Relaxed point defects in BaCa2As2O8 (R-3)

Each is one defect in a periodic cell, named by the atoms that it adds and removes. Nearby atoms may have rearranged, and its site needn't be the most stable one. Unless it was free, the lattice is the bulk crystal's, which may come from another functional.

One O vacancy (As14Ba7Ca14O55), relaxed in HSE06:
90
Lattice="2.7733 8.0058 -6.6503 8.3198 1.6012 6.6503 16.6397 3.2023 -6.6503" pbc="T T T"
O 15.109 9.888 -11.155
O 17.716 10.79 -11.227
O 9.885 8.559 -8.716
O 12.605 9.085 -8.716
O 18.253 9.412 -8.699
O 21.549 11.102 -8.699
O 15.595 8.551 -8.622
As 22.039 9.573 -8.151
As 16.684 9.752 -8.151
O 11.012 6.448 -6.795
O 16.521 6.48 -6.735
O 24.954 11.068 -6.735
O 13.803 4.732 -6.553
Ba 13.834 7.922 -6.635
Ba 19.34 7.943 -6.622
Ba 8.263 8.076 -6.635
O 21.872 9.606 -6.482
O 16.796 9.88 -6.482
As 11.013 6.412 -5.121
As 16.576 6.411 -5.065
As 5.584 6.457 -5.065
As 24.986 11.15 -5.065
O 11.492 4.877 -4.573
O 17.127 4.881 -4.577
O 3.984 6.745 -4.577
O 9.441 6.719 -4.552
O 20.664 6.823 -4.573
O 12.111 7.569 -4.554
O 23.284 7.678 -4.552
O 14.42 9.62 -4.552
O 6.069 4.939 -4.505
O 15.018 6.683 -4.452
O 17.648 7.59 -4.505
O 6.599 7.67 -4.452
O 19.609 9.64 -4.49
O 25.529 9.664 -4.452
Ca 8.397 4.56 -4.116
Ca 21.937 9.662 -4.116
Ca 16.812 9.796 -4.116
Ca 2.847 4.717 -3.979
Ca 13.755 4.783 -3.979
Ca 19.451 4.91 -3.979
Ca 16.64 3.202 -2.952
Ca 8.287 7.873 -2.651
Ca 13.998 8.044 -2.651
Ca 24.861 8.101 -2.651
Ca 11.042 3.087 -2.58
Ca 5.672 3.216 -2.58
Ca 19.338 8.107 -2.58
O 2.207 3.144 -2.151
O 21.133 5.143 -2.151
O 12.712 6.124 -2.151
O 8.016 3.171 -2.066
O 13.369 3.229 -2.123
O 4.385 5.16 -2.123
O 10.06 5.225 -2.118
O 18.298 6.021 -2.123
O 23.757 6.073 -2.113
O 10.595 7.93 -2.113
O 21.681 7.89 -2.118
O 15.664 5.105 -2.049
O 6.983 6.028 -1.971
O 16.248 7.837 -1.971
As 2.743 1.637 -1.579
As 11.14 6.413 -1.579
As 22.17 6.36 -1.579
As 8.32 1.601 -1.502
As 16.743 6.294 -1.5
O 11.096 3.11 -0.145
O 5.625 3.251 -0.145
O 13.991 8.071 -0.085
Ba 8.408 4.817 0.016
Ba 19.504 4.772 0.029
Ba 13.849 4.898 0.029
O 2.743 1.691 0.097
O 11.186 6.386 0.097
O 8.32 1.601 0.165
O 16.798 6.133 0.169
As 16.64 3.202 1.366
As 11.127 3.129 1.53
As 5.593 3.268 1.53
O 6.046 1.738 2.097
O 9.576 3.502 2.097
O 12.217 4.311 2.077
O 15.184 3.817 2.161
O 17.9 4.156 2.161
Ca 8.32 1.601 2.667
O 10.021 2.008 4.537
O 12.632 2.897 4.532
Ba 8.32 1.601 6.608
